Relaxed structures from a DFT study of these cases:
- HfCl4 adsorbed on a full inhibitor layer of ethanol (bound by EtOH + OH* → C2H5O* + H2O; 4.7 per nm²) on amorphous Ta2O5 with 4.7 OH per nm²
- the reaction [C2H5O]* + HfCl4 → Cl* + [C2H5O]HfCl3 at a full inhibitor layer of ethanol (bound by EtOH + OH* → C2H5O* + H2O; 4.7 per nm²) on amorphous Ta2O5 with 4.7 OH per nm²
- HfCl4 adsorbed on a full inhibitor layer of ethanol (bound by EtOH + OH* → C2H5O* + H2O; 4.7 per nm²), less one molecule per cell, on amorphous Ta2O5 with 4.7 OH per nm²
- the reaction O-H* + HfCl4 → O-HfCl3* + HCl at a full inhibitor layer of ethanol (bound by EtOH + OH* → C2H5O* + H2O; 4.7 per nm²), less one molecule per cell, on amorphous Ta2O5 with 4.7 OH per nm²
- the reaction [C2H5O]* + HfCl4 → Cl* + [C2H5O]HfCl3 at a full inhibitor layer of ethanol (bound by EtOH + OH* → C2H5O* + H2O; 4.7 per nm²), less one molecule per cell, on amorphous Ta2O5 with 4.7 OH per nm²

They can include metastable forms and reference structures, such as a clean host or a free molecule. Learned potentials proposed many of the starting structures, and made any amorphous part.

A slab (C10ClH31O65Ta24), relaxed in r2SCAN+rVV10 with the first 49 atoms held:
131
Lattice="11.1278 0 0 -0.443 11.4116 0 0 0 30" pbc="T T F"
H 3.724 9.519 6
H 2.882 7.387 6.176
O 2.842 9.295 6.318
O 2.924 6.495 6.567
H 0.595 9.244 6.573
H 1.854 0.684 7.546
O 0.745 9.534 7.479
H 6.773 5.905 7.679
O 9.882 7.999 7.74
O 7.698 6.181 7.752
O 4.599 10.291 7.785
O 2.536 0.328 8.125
O 4.84 5.154 8.054
Ta 2.679 9.712 8.248
Ta 3.183 6.081 8.387
O 7.596 0.341 8.471
O 9.711 10.951 8.577
H 5.228 4.593 8.747
O 1.61 5.16 8.701
O 10.525 2.332 8.774
O 10.202 5.142 8.752
Ta 9.133 6.652 8.841
O 3.209 7.957 8.753
Ta 5.841 0.005 9.033
O 1.934 2.64 8.963
Ta 10.502 9.309 9.037
O 4.866 1.625 9.154
Ta 9.224 1.087 9.33
Ta 0.371 3.85 9.551
O 7.918 2.576 9.663
O 1.227 9.525 9.707
Ta 3.028 1.444 9.814
O 8.508 8.423 9.819
O 3.427 10.754 9.916
O -0.254 7.551 10.129
O 3.652 5.793 10.381
O 8.093 5.995 10.474
O 5.946 4.169 10.618
O 5.814 10.594 10.649
Ta 7.89 4.029 10.814
O 9.86 3.814 10.904
O 9.649 0.663 11.041
O 5.704 8.032 10.97
O 10.435 9.963 11.014
O 1.763 1.004 11.234
O 3.557 2.826 11.165
O 1.224 3.877 11.188
Ta 7.494 7.897 11.373
O 2.809 8.551 11.393
Ta 4.322 4.611 11.55
Ta 0.816 8.398 11.559
Ta 4.372 9.521 11.621
Ta -0.203 11.391 12.213
O 1.24 6.741 12.407
O 7.723 9.402 12.46
O 3.768 11.221 12.505
O -0.043 2.017 12.553
O 8.011 3.513 12.584
Ta 1.949 2.721 12.708
O 0.999 9.978 12.724
O 10.232 8.101 12.756
Ta 10.064 3.6 12.945
O 2.916 4.613 12.931
O 5.373 5.523 12.889
O 9.94 5.447 12.988
O 7.696 6.84 13.014
O 4.805 9.027 13.376
O 3.568 2.311 13.69
O 9.693 11.111 13.686
O 1.632 0.878 13.777
O 0.765 3.928 13.792
Ta 3.482 0.393 14.079
Ta 1.774 5.841 14.067
Ta 9.67 7.003 14.102
Ta 8.2 10.144 14.175
Ta 6.484 5.972 14.318
O 2.986 7.27 14.279
O 6.615 11.168 14.259
O 9.412 3.187 14.731
O 0.163 6.62 14.96
O 8.664 8.485 14.979
O 2.929 10.109 15.01
O 6.286 4.289 15.236
O 8.321 5.683 15.16
Ta 4.027 8.56 15.19
O 5.607 7.234 15.272
O 4.814 0.812 15.489
O 2.441 5.014 15.628
Ta 8.018 3.747 15.821
H 3.895 3.62 15.915
H 0.004 0.169 16.043
Ta 6.499 0.276 16.077
O 7.366 2.026 16.089
H 1.647 2.5 16.066
O 8.07 10.858 16.142
O 5.41 9.707 16.419
C 3.067 4.078 16.466
H 0.737 8.953 16.491
O 3.23 8.002 16.8
C 2.083 3.017 16.924
C 10.606 0.343 16.984
H 10.216 1.363 16.969
H 1.671 6.735 17.149
H 9.426 9.729 17.187
C 9.044 10.755 17.186
H 3.487 4.613 17.329
H 6.099 7.967 17.293
H 1.265 3.461 17.496
C 1.071 8.778 17.516
H 2.593 2.282 17.551
C 2.092 7.66 17.554
C 5.985 9.012 17.574
H 6.982 9.419 17.728
H 0.198 0.262 17.801
H 1.499 9.706 17.9
O 6.466 0.458 17.963
Cl 8.7 4.269 17.963
H 0.206 8.507 18.126
H 8.534 10.932 18.138
H 5.712 2.955 18.453
H 2.411 7.462 18.585
H 7.843 1.689 18.841
H 4.227 8.597 18.764
C 5.161 9.145 18.837
C 6.867 1.242 19.059
H 4.948 10.188 19.06
C 5.84 2.322 19.334
H 4.874 1.878 19.581
H 5.742 8.727 19.664
H 6.982 0.587 19.931
H 6.161 2.951 20.166

A slab (C10Cl4H32HfO66Ta24), relaxed in r2SCAN+rVV10 with the first 49 atoms held:
137
Lattice="11.1278 0 0 -0.443 11.4116 0 0 0 27.5" pbc="T T F"
H 3.724 9.519 6
H 2.882 7.387 6.176
O 2.842 9.295 6.318
O 2.924 6.495 6.567
H 0.595 9.244 6.573
H 1.854 0.684 7.546
O 0.745 9.534 7.479
H 6.773 5.905 7.679
O 9.882 7.999 7.74
O 7.698 6.181 7.752
O 4.599 10.291 7.785
O 2.536 0.328 8.125
O 4.84 5.154 8.054
Ta 2.679 9.712 8.248
Ta 3.183 6.081 8.387
O 7.596 0.341 8.471
O 9.711 10.951 8.577
H 5.228 4.593 8.747
O 1.61 5.16 8.701
O 10.525 2.332 8.774
O 10.202 5.142 8.752
Ta 9.133 6.652 8.841
O 3.209 7.957 8.753
Ta 5.841 0.005 9.033
O 1.934 2.64 8.963
Ta 10.502 9.309 9.037
O 4.866 1.625 9.154
Ta 9.224 1.087 9.33
Ta 0.371 3.85 9.551
O 7.918 2.576 9.663
O 1.227 9.525 9.707
Ta 3.028 1.444 9.814
O 8.508 8.423 9.819
O 3.427 10.754 9.916
O -0.254 7.551 10.129
O 3.652 5.793 10.381
O 8.093 5.995 10.474
O 5.946 4.169 10.618
O 5.814 10.594 10.649
Ta 7.89 4.029 10.814
O 9.86 3.814 10.904
O 9.649 0.663 11.041
O 5.704 8.032 10.97
O 10.435 9.963 11.014
O 1.763 1.004 11.234
O 3.557 2.826 11.165
O 1.224 3.877 11.188
Ta 7.494 7.897 11.373
O 2.809 8.551 11.393
Ta 4.318 4.608 11.555
Ta 0.808 8.393 11.573
Ta 4.363 9.531 11.594
Ta -0.193 11.395 12.204
O 7.734 9.408 12.449
O 1.282 6.776 12.482
O 3.792 11.23 12.499
O -0.049 2.023 12.559
O 7.993 3.475 12.576
Ta 1.936 2.74 12.706
O 10.237 8.078 12.748
O 1.004 9.978 12.717
O 2.897 4.641 12.929
O 5.372 5.479 12.912
Ta 10.017 3.575 12.975
O 9.903 5.425 12.967
O 7.667 6.836 13.022
O 4.79 9.012 13.36
O 3.576 2.357 13.676
O 9.729 11.118 13.691
O 1.658 0.898 13.761
O 0.744 3.932 13.794
Ta 3.517 0.448 14.066
Ta 1.726 5.789 14.124
Ta 9.634 6.981 14.088
Ta 8.229 10.157 14.162
O 6.637 11.194 14.22
Ta 6.457 5.956 14.355
O 2.827 7.32 14.56
O 9.393 3.193 14.761
O 8.664 8.492 14.941
O 0.093 6.519 14.971
O 2.935 10.165 14.989
Ta 4.009 8.612 15.127
O 8.312 5.701 15.173
O 5.534 7.235 15.235
O 6.28 4.32 15.338
O 4.869 0.862 15.449
O 2.421 4.938 15.64
Ta 8.047 3.812 15.919
H 0.99 8.772 15.938
Ta 6.573 0.362 16.017
H 1.612 2.434 16.039
H 3.867 3.559 16.011
O 8.074 10.86 16.111
H 11.057 0.36 16.164
O 7.382 2.036 16.243
O 5.495 9.697 16.231
H 6.286 9.108 16.386
C 3.01 4.009 16.523
C 1.999 2.952 16.92
C 1.085 8.74 17.024
C 10.506 0.423 17.105
H 2.139 6.85 17.101
O 3.534 8.373 17.075
H 9.46 9.753 17.145
H 10.053 1.415 17.173
C 9.017 10.748 17.204
H 1.151 3.402 17.441
H 3.38 4.554 17.4
H 0.162 8.316 17.43
H 1.2 9.755 17.4
C 2.229 7.866 17.49
H 2.461 2.215 17.581
O 8.681 4.225 17.588
H 5.397 2.654 17.724
Cl 7.133 8.06 17.836
H 0.089 0.317 17.927
O 6.328 0.033 17.956
H 8.448 10.805 18.134
H 9.089 6.129 18.206
H 2.245 7.818 18.576
Hf 5.035 9.235 18.604
C 5.364 2.187 18.711
C 8.976 5.14 18.657
H 7.442 1.578 18.769
C 6.445 1.148 18.9
H 4.383 1.742 18.86
H 9.934 4.823 19.074
Cl 3.134 10.593 19.155
H 6.928 5.439 19.25
H 5.5 2.974 19.456
C 7.878 5.131 19.688
Cl 4.421 7.213 19.707
H 6.387 0.706 19.892
H 7.775 4.143 20.139
H 8.12 5.848 20.475
Cl 6.223 9.81 20.586

A slab (C10Cl4H32HfO66Ta24), relaxed in r2SCAN+rVV10 with the first 49 atoms held:
137
Lattice="11.1278 0 0 -0.443 11.4116 0 0 0 27.5" pbc="T T F"
H 3.724 9.519 6
H 2.882 7.387 6.176
O 2.842 9.295 6.318
O 2.924 6.495 6.567
H 0.595 9.244 6.573
H 1.854 0.684 7.546
O 0.745 9.534 7.479
H 6.773 5.905 7.679
O 9.882 7.999 7.74
O 7.698 6.181 7.752
O 4.599 10.291 7.785
O 2.536 0.328 8.125
O 4.84 5.154 8.054
Ta 2.679 9.712 8.248
Ta 3.183 6.081 8.387
O 7.596 0.341 8.471
O 9.711 10.951 8.577
H 5.228 4.593 8.747
O 1.61 5.16 8.701
O 10.525 2.332 8.774
O 10.202 5.142 8.752
Ta 9.133 6.652 8.841
O 3.209 7.957 8.753
Ta 5.841 0.005 9.033
O 1.934 2.64 8.963
Ta 10.502 9.309 9.037
O 4.866 1.625 9.154
Ta 9.224 1.087 9.33
Ta 0.371 3.85 9.551
O 7.918 2.576 9.663
O 1.227 9.525 9.707
Ta 3.028 1.444 9.814
O 8.508 8.423 9.819
O 3.427 10.754 9.916
O -0.254 7.551 10.129
O 3.652 5.793 10.381
O 8.093 5.995 10.474
O 5.946 4.169 10.618
O 5.814 10.594 10.649
Ta 7.89 4.029 10.814
O 9.86 3.814 10.904
O 9.649 0.663 11.041
O 5.704 8.032 10.97
O 10.435 9.963 11.014
O 1.763 1.004 11.234
O 3.557 2.826 11.165
O 1.224 3.877 11.188
Ta 7.494 7.897 11.373
O 2.809 8.551 11.393
Ta 4.321 4.614 11.557
Ta 0.811 8.39 11.574
Ta 4.364 9.53 11.598
Ta -0.194 11.39 12.207
O 1.282 6.776 12.488
O 7.732 9.405 12.452
O 3.799 11.225 12.51
O -0.049 2.016 12.557
O 7.993 3.473 12.574
Ta 1.943 2.729 12.703
O 1.003 9.975 12.717
O 10.238 8.084 12.757
O 2.898 4.634 12.929
O 5.357 5.527 12.905
Ta 10.023 3.571 12.967
O 9.9 5.423 12.964
O 7.674 6.836 13.02
O 4.79 8.996 13.36
O 3.583 2.352 13.674
O 9.724 11.109 13.69
O 1.663 0.894 13.762
O 0.743 3.922 13.788
Ta 3.523 0.445 14.077
Ta 1.724 5.771 14.124
Ta 9.634 6.976 14.085
Ta 8.227 10.145 14.169
O 6.631 11.17 14.239
Ta 6.45 5.984 14.352
O 2.852 7.287 14.548
O 9.389 3.193 14.752
O 0.088 6.494 14.972
O 8.659 8.48 14.956
O 2.926 10.145 14.964
Ta 4.003 8.602 15.13
O 8.3 5.707 15.171
O 6.264 4.328 15.288
O 5.564 7.26 15.282
O 4.866 0.845 15.469
O 2.412 4.917 15.642
H 0.958 8.768 15.776
Ta 8.023 3.806 15.883
Ta 6.572 0.348 16.038
H 4.007 3.702 15.984
H 11.067 0.384 16.107
H 1.887 2.345 16.092
O 8.087 10.864 16.11
O 7.349 2.048 16.222
O 5.426 9.72 16.281
C 3.123 4.064 16.516
H 6.203 9.145 16.521
C 0.975 8.71 16.865
C 2.255 2.903 16.957
H 2.046 6.836 17.026
C 10.537 0.436 17.061
H 10.078 1.424 17.144
O 3.434 8.361 17.051
H 9.506 9.762 17.101
H 0.043 8.242 17.192
C 9.057 10.753 17.177
H 1.026 9.719 17.268
H 3.454 4.658 17.377
C 2.107 7.86 17.399
H 1.388 3.25 17.521
H -0.02 5.315 17.541
H 2.832 2.223 17.587
O 8.631 4.265 17.56
H 0.14 0.333 17.865
H 8.819 6.285 17.854
O 6.474 0.053 17.984
H 8.513 10.798 18.12
Cl 6.967 8.271 18.163
H 5.558 2.591 18.295
C 9.117 5.362 18.357
H 7.837 1.53 18.499
C 10.613 5.265 18.514
H 2.061 7.825 18.484
Cl 2.968 10.947 18.539
Hf 4.781 9.368 18.64
C 6.948 1.063 18.928
H 10.895 4.337 19.012
H -0.161 6.098 19.124
C 5.878 2.088 19.212
H 8.595 5.312 19.313
H 5.01 1.619 19.673
H 7.231 0.532 19.833
Cl 4.103 7.398 19.786
H 6.27 2.845 19.895
Cl 5.431 10.155 20.776

A slab (C10Cl4H32HfO66Ta24), relaxed in r2SCAN+rVV10 with the first 49 atoms held:
137
Lattice="11.1278 0 0 -0.443 11.4116 0 0 0 27.5" pbc="T T F"
H 3.724 9.519 6
H 2.882 7.387 6.176
O 2.842 9.295 6.318
O 2.924 6.495 6.567
H 0.595 9.244 6.573
H 1.854 0.684 7.546
O 0.745 9.534 7.479
H 6.773 5.905 7.679
O 9.882 7.999 7.74
O 7.698 6.181 7.752
O 4.599 10.291 7.785
O 2.536 0.328 8.125
O 4.84 5.154 8.054
Ta 2.679 9.712 8.248
Ta 3.183 6.081 8.387
O 7.596 0.341 8.471
O 9.711 10.951 8.577
H 5.228 4.593 8.747
O 1.61 5.16 8.701
O 10.525 2.332 8.774
O 10.202 5.142 8.752
Ta 9.133 6.652 8.841
O 3.209 7.957 8.753
Ta 5.841 0.005 9.033
O 1.934 2.64 8.963
Ta 10.502 9.309 9.037
O 4.866 1.625 9.154
Ta 9.224 1.087 9.33
Ta 0.371 3.85 9.551
O 7.918 2.576 9.663
O 1.227 9.525 9.707
Ta 3.028 1.444 9.814
O 8.508 8.423 9.819
O 3.427 10.754 9.916
O -0.254 7.551 10.129
O 3.652 5.793 10.381
O 8.093 5.995 10.474
O 5.946 4.169 10.618
O 5.814 10.594 10.649
Ta 7.89 4.029 10.814
O 9.86 3.814 10.904
O 9.649 0.663 11.041
O 5.704 8.032 10.97
O 10.435 9.963 11.014
O 1.763 1.004 11.234
O 3.557 2.826 11.165
O 1.224 3.877 11.188
Ta 7.494 7.897 11.373
O 2.809 8.551 11.393
Ta 4.32 4.612 11.555
Ta 0.811 8.393 11.572
Ta 4.364 9.532 11.596
Ta -0.194 11.393 12.206
O 7.733 9.406 12.448
O 1.279 6.777 12.484
O 3.798 11.229 12.505
O -0.053 2.019 12.56
O 7.992 3.471 12.576
Ta 1.938 2.733 12.705
O 1.001 9.976 12.718
O 10.233 8.085 12.753
O 2.896 4.636 12.926
O 5.357 5.516 12.909
Ta 10.016 3.571 12.977
O 9.898 5.422 12.964
O 7.669 6.837 13.019
O 4.796 9.003 13.357
O 3.577 2.356 13.678
O 9.726 11.11 13.69
O 1.659 0.895 13.761
O 0.743 3.926 13.791
Ta 3.519 0.446 14.073
Ta 1.725 5.776 14.12
Ta 9.635 6.977 14.083
Ta 8.23 10.144 14.165
O 6.632 11.169 14.23
Ta 6.447 5.983 14.352
O 2.855 7.293 14.536
O 9.391 3.209 14.768
O 0.091 6.503 14.966
O 8.659 8.48 14.956
O 2.927 10.147 14.957
Ta 4.004 8.605 15.123
O 8.298 5.709 15.167
O 6.259 4.34 15.314
O 5.564 7.266 15.275
O 4.859 0.841 15.467
O 2.415 4.934 15.642
H 0.963 8.788 15.739
Ta 8.019 3.822 15.901
Ta 6.572 0.352 16.022
H 11.053 0.399 16.129
H 3.942 3.654 16.051
O 8.085 10.859 16.103
O 7.341 2.05 16.179
H 1.756 2.414 16.181
O 5.431 9.719 16.279
H 6.209 9.142 16.5
C 3.071 4.083 16.558
C 0.989 8.769 16.828
C 2.133 2.991 17.029
H 2.018 6.875 17.025
O 3.435 8.374 17.044
C 10.521 0.427 17.082
H 9.506 9.748 17.079
H 10.054 1.41 17.184
H 0.047 8.343 17.18
H 1.075 9.789 17.195
C 9.049 10.734 17.173
H 3.424 4.692 17.398
C 2.096 7.902 17.386
H 1.274 3.414 17.555
O 8.591 4.201 17.602
H 9.44 6.758 17.562
H 2.657 2.312 17.705
H 0.124 0.314 17.886
O 6.494 0.047 17.972
H 10.794 5.672 17.955
H 8.5 10.756 18.114
Cl 6.957 8.227 18.154
H 5.6 2.588 18.34
C 9.868 6.113 18.33
H 7.879 1.514 18.449
H 2.039 7.884 18.471
Cl 2.994 10.976 18.537
Hf 4.795 9.381 18.626
C 8.878 5.047 18.727
C 7.004 1.046 18.906
H 7.935 5.483 19.063
C 5.95 2.072 19.239
H 10.099 6.732 19.199
H 9.27 4.395 19.509
H 5.096 1.601 19.724
H 7.319 0.507 19.796
Cl 4.067 7.44 19.795
H 6.371 2.816 19.919
Cl 5.482 10.159 20.758

A slab (C10H32O66Ta24), relaxed in r2SCAN+rVV10 with the first 49 atoms held:
132
Lattice="11.1278 0 0 -0.443 11.4116 0 0 0 27.5" pbc="T T F"
H 3.724 9.519 6
H 2.882 7.387 6.176
O 2.842 9.295 6.318
O 2.924 6.495 6.567
H 0.595 9.244 6.573
H 1.854 0.684 7.546
O 0.745 9.534 7.479
H 6.773 5.905 7.679
O 9.882 7.999 7.74
O 7.698 6.181 7.752
O 4.599 10.291 7.785
O 2.536 0.328 8.125
O 4.84 5.154 8.054
Ta 2.679 9.712 8.248
Ta 3.183 6.081 8.387
O 7.596 0.341 8.471
O 9.711 10.951 8.577
H 5.228 4.593 8.747
O 1.61 5.16 8.701
O 10.525 2.332 8.774
O 10.202 5.142 8.752
Ta 9.133 6.652 8.841
O 3.209 7.957 8.753
Ta 5.841 0.005 9.033
O 1.934 2.64 8.963
Ta 10.502 9.309 9.037
O 4.866 1.625 9.154
Ta 9.224 1.087 9.33
Ta 0.371 3.85 9.551
O 7.918 2.576 9.663
O 1.227 9.525 9.707
Ta 3.028 1.444 9.814
O 8.508 8.423 9.819
O 3.427 10.754 9.916
O -0.254 7.551 10.129
O 3.652 5.793 10.381
O 8.093 5.995 10.474
O 5.946 4.169 10.618
O 5.814 10.594 10.649
Ta 7.89 4.029 10.814
O 9.86 3.814 10.904
O 9.649 0.663 11.041
O 5.704 8.032 10.97
O 10.435 9.963 11.014
O 1.763 1.004 11.234
O 3.557 2.826 11.165
O 1.224 3.877 11.188
Ta 7.494 7.897 11.373
O 2.809 8.551 11.393
Ta 4.319 4.613 11.555
Ta 0.817 8.398 11.562
Ta 4.372 9.522 11.611
Ta -0.197 11.392 12.208
O 1.252 6.755 12.442
O 7.725 9.403 12.457
O 3.783 11.218 12.505
O -0.05 2.017 12.555
O 8.001 3.501 12.582
Ta 1.943 2.726 12.706
O 10.232 8.094 12.748
O 1.004 9.977 12.717
O 2.909 4.626 12.941
O 5.365 5.534 12.888
Ta 10.04 3.583 12.964
O 9.93 5.433 12.995
O 7.692 6.839 13.017
O 4.813 9.009 13.362
O 3.564 2.323 13.673
O 9.717 11.099 13.688
O 1.638 0.881 13.77
O 0.754 3.924 13.794
Ta 3.492 0.402 14.076
Ta 1.74 5.82 14.094
Ta 9.652 7.003 14.093
Ta 8.212 10.154 14.168
O 6.66 11.242 14.213
Ta 6.474 5.967 14.328
O 2.936 7.263 14.396
O 9.399 3.173 14.75
O 0.13 6.599 14.981
O 8.67 8.491 14.973
O 2.924 10.118 14.989
O 6.278 4.291 15.241
O 8.317 5.698 15.176
Ta 4.04 8.571 15.169
O 5.6 7.215 15.295
O 4.837 0.862 15.453
O 2.391 4.972 15.659
H 3.942 3.661 15.817
Ta 8.02 3.778 15.862
Ta 6.541 0.344 16.018
H 1.744 2.416 15.975
O 8.097 10.881 16.107
H 11.104 0.265 16.203
O 5.483 9.755 16.177
O 7.352 2.052 16.271
C 3.107 4.031 16.42
H 0.857 8.895 16.534
C 2.217 2.878 16.844
O 3.42 8.144 16.909
C 10.546 0.329 17.14
H 5.546 9.479 17.099
H 9.423 9.684 17.111
H 10.123 1.333 17.216
C 9.009 10.694 17.192
H 3.523 4.543 17.299
H -0.056 5.272 17.338
H 1.944 6.794 17.302
H 2.814 2.121 17.36
H 1.422 3.213 17.513
O 8.563 4.29 17.575
C 1.202 8.806 17.566
H 8.837 6.324 17.668
C 2.298 7.763 17.67
O 6.431 0.142 17.94
H 1.569 9.782 17.889
H 0.116 0.184 17.968
H 8.438 10.758 18.122
C 9.118 5.428 18.233
H 0.353 8.524 18.193
H 5.441 2.63 18.273
C 10.619 5.293 18.332
H 2.616 7.637 18.712
H 7.638 1.577 18.797
H 10.885 4.379 18.865
H -0.094 6.143 18.877
C 6.703 1.041 19.001
C 5.568 2.03 19.177
H 8.654 5.481 19.222
H 4.632 1.506 19.377
H 6.843 0.453 19.915
H 5.775 2.705 20.011

A slab (C10H32O66Ta24), relaxed in r2SCAN+rVV10 with the first 49 atoms held:
132
Lattice="11.1278 0 0 -0.443 11.4116 0 0 0 27.5" pbc="T T F"
H 3.724 9.519 6
H 2.882 7.387 6.176
O 2.842 9.295 6.318
O 2.924 6.495 6.567
H 0.595 9.244 6.573
H 1.854 0.684 7.546
O 0.745 9.534 7.479
H 6.773 5.905 7.679
O 9.882 7.999 7.74
O 7.698 6.181 7.752
O 4.599 10.291 7.785
O 2.536 0.328 8.125
O 4.84 5.154 8.054
Ta 2.679 9.712 8.248
Ta 3.183 6.081 8.387
O 7.596 0.341 8.471
O 9.711 10.951 8.577
H 5.228 4.593 8.747
O 1.61 5.16 8.701
O 10.525 2.332 8.774
O 10.202 5.142 8.752
Ta 9.133 6.652 8.841
O 3.209 7.957 8.753
Ta 5.841 0.005 9.033
O 1.934 2.64 8.963
Ta 10.502 9.309 9.037
O 4.866 1.625 9.154
Ta 9.224 1.087 9.33
Ta 0.371 3.85 9.551
O 7.918 2.576 9.663
O 1.227 9.525 9.707
Ta 3.028 1.444 9.814
O 8.508 8.423 9.819
O 3.427 10.754 9.916
O -0.254 7.551 10.129
O 3.652 5.793 10.381
O 8.093 5.995 10.474
O 5.946 4.169 10.618
O 5.814 10.594 10.649
Ta 7.89 4.029 10.814
O 9.86 3.814 10.904
O 9.649 0.663 11.041
O 5.704 8.032 10.97
O 10.435 9.963 11.014
O 1.763 1.004 11.234
O 3.557 2.826 11.165
O 1.224 3.877 11.188
Ta 7.494 7.897 11.373
O 2.809 8.551 11.393
Ta 4.32 4.612 11.555
Ta 0.817 8.399 11.56
Ta 4.372 9.518 11.61
Ta -0.19 11.392 12.208
O 1.245 6.756 12.437
O 7.713 9.413 12.457
O 3.793 11.227 12.506
O -0.043 2.017 12.564
O 8.005 3.505 12.582
Ta 1.947 2.728 12.711
O 10.221 8.102 12.74
O 1.004 9.975 12.721
O 2.906 4.628 12.934
O 5.367 5.512 12.902
Ta 10.046 3.593 12.959
O 9.931 5.441 12.993
O 7.681 6.842 13.017
O 4.794 8.996 13.35
O 3.579 2.337 13.69
O 9.73 11.1 13.697
O 1.664 0.883 13.768
O 0.76 3.928 13.794
Ta 3.526 0.421 14.078
Ta 1.746 5.83 14.09
Ta 9.645 7.016 14.089
Ta 8.203 10.18 14.15
O 6.737 11.357 14.221
Ta 6.474 5.957 14.34
O 2.955 7.258 14.373
O 9.407 3.19 14.746
O 0.129 6.613 14.97
O 8.649 8.501 14.968
O 2.948 10.14 15.019
O 8.326 5.711 15.163
Ta 4.03 8.58 15.179
O 6.303 4.295 15.281
O 5.604 7.206 15.317
O 4.889 0.844 15.455
O 2.4 4.984 15.651
H 3.86 3.587 15.899
Ta 8.059 3.795 15.889
H 1.609 2.46 16.036
O 5.578 9.706 16.026
Ta 6.592 0.376 16.066
H -0.004 0.099 16.239
O 8.072 10.831 16.152
O 7.42 2.071 16.336
H 6.244 9.121 16.407
C 3.033 4.029 16.463
H 0.774 8.629 16.492
C 2.053 2.956 16.901
O 3.375 8.145 16.9
C 10.557 0.216 17.165
H 10.168 1.235 17.203
H 9.356 9.597 17.173
C 8.981 10.624 17.239
H 3.458 4.544 17.336
H 10.109 5.836 17.382
H 2.052 6.667 17.371
H 2.567 2.207 17.509
H 1.239 3.386 17.491
H 7.889 6.96 17.456
C 1.091 8.59 17.536
O 8.686 4.356 17.559
C 2.301 7.687 17.686
O 6.309 0.119 17.923
H 1.314 9.604 17.868
H 0.11 0.075 18.007
H 3.318 10.796 17.952
C 9.345 5.506 18.094
H 0.262 8.2 18.133
H 8.417 10.733 18.17
C 8.354 6.612 18.381
H 5.425 9.634 18.577
H 2.63 7.653 18.731
H 8.867 7.458 18.844
C 5.256 10.679 18.864
C 3.769 10.96 18.932
H 9.846 5.179 19.009
H 7.576 6.265 19.063
H 4.033 0.581 19.235
H 3.288 10.294 19.651
H 5.733 10.848 19.835

A slab (C10H32O66Ta24), relaxed in r2SCAN+rVV10 with the first 49 atoms held:
132
Lattice="11.1278 0 0 -0.443 11.4116 0 0 0 27.5" pbc="T T F"
H 3.724 9.519 6
H 2.882 7.387 6.176
O 2.842 9.295 6.318
O 2.924 6.495 6.567
H 0.595 9.244 6.573
H 1.854 0.684 7.546
O 0.745 9.534 7.479
H 6.773 5.905 7.679
O 9.882 7.999 7.74
O 7.698 6.181 7.752
O 4.599 10.291 7.785
O 2.536 0.328 8.125
O 4.84 5.154 8.054
Ta 2.679 9.712 8.248
Ta 3.183 6.081 8.387
O 7.596 0.341 8.471
O 9.711 10.951 8.577
H 5.228 4.593 8.747
O 1.61 5.16 8.701
O 10.525 2.332 8.774
O 10.202 5.142 8.752
Ta 9.133 6.652 8.841
O 3.209 7.957 8.753
Ta 5.841 0.005 9.033
O 1.934 2.64 8.963
Ta 10.502 9.309 9.037
O 4.866 1.625 9.154
Ta 9.224 1.087 9.33
Ta 0.371 3.85 9.551
O 7.918 2.576 9.663
O 1.227 9.525 9.707
Ta 3.028 1.444 9.814
O 8.508 8.423 9.819
O 3.427 10.754 9.916
O -0.254 7.551 10.129
O 3.652 5.793 10.381
O 8.093 5.995 10.474
O 5.946 4.169 10.618
O 5.814 10.594 10.649
Ta 7.89 4.029 10.814
O 9.86 3.814 10.904
O 9.649 0.663 11.041
O 5.704 8.032 10.97
O 10.435 9.963 11.014
O 1.763 1.004 11.234
O 3.557 2.826 11.165
O 1.224 3.877 11.188
Ta 7.494 7.897 11.373
O 2.809 8.551 11.393
Ta 4.319 4.613 11.555
Ta 0.816 8.398 11.562
Ta 4.372 9.523 11.611
Ta -0.196 11.393 12.208
O 1.252 6.754 12.441
O 7.725 9.403 12.458
O 3.784 11.219 12.504
O -0.05 2.017 12.555
O 8.001 3.501 12.583
Ta 1.943 2.727 12.707
O 10.233 8.094 12.749
O 1.004 9.977 12.717
O 2.908 4.626 12.941
O 5.365 5.534 12.888
Ta 10.04 3.583 12.964
O 9.93 5.433 12.994
O 7.693 6.84 13.017
O 4.813 9.01 13.362
O 3.565 2.324 13.674
O 9.719 11.099 13.691
O 1.639 0.882 13.769
O 0.754 3.924 13.795
Ta 3.494 0.403 14.075
Ta 1.739 5.82 14.094
Ta 9.651 7.002 14.092
Ta 8.213 10.155 14.168
O 6.666 11.251 14.213
Ta 6.474 5.968 14.329
O 2.934 7.264 14.393
O 9.4 3.174 14.749
O 0.129 6.597 14.981
O 8.671 8.491 14.972
O 2.922 10.118 14.986
O 6.279 4.291 15.24
O 8.316 5.699 15.176
Ta 4.037 8.571 15.168
O 5.598 7.214 15.296
O 4.837 0.86 15.453
O 2.394 4.974 15.658
H 3.944 3.659 15.797
Ta 8.02 3.778 15.861
Ta 6.542 0.344 16.02
H 1.747 2.423 16.008
O 8.093 10.872 16.111
O 5.478 9.755 16.177
H 11.1 0.256 16.258
O 7.354 2.052 16.271
C 3.123 4.038 16.413
H 0.848 8.867 16.491
C 2.237 2.89 16.865
O 3.412 8.147 16.908
H 5.56 9.464 17.092
H 9.41 9.658 17.107
C 10.527 0.303 17.186
C 8.991 10.664 17.202
H 10.1 1.305 17.273
H 3.557 4.555 17.279
H -0.059 5.28 17.34
H 1.947 6.791 17.316
H 2.843 2.136 17.374
H 1.458 3.233 17.546
C 1.181 8.8 17.528
O 8.563 4.292 17.573
H 8.829 6.327 17.66
C 2.287 7.772 17.666
H 1.531 9.785 17.84
O 6.436 0.151 17.94
H 0.083 0.144 18.023
H 8.409 10.709 18.127
C 9.112 5.434 18.229
H 0.326 8.519 18.15
H 5.481 2.636 18.349
C 10.613 5.306 18.332
H 2.595 7.674 18.714
H 7.685 1.559 18.78
H 10.882 4.396 18.872
H -0.104 6.161 18.873
C 6.753 1.027 19.008
C 5.634 2.021 19.239
H 8.646 5.49 19.216
H 4.701 1.502 19.465
H 6.92 0.421 19.905
H 5.876 2.681 20.076
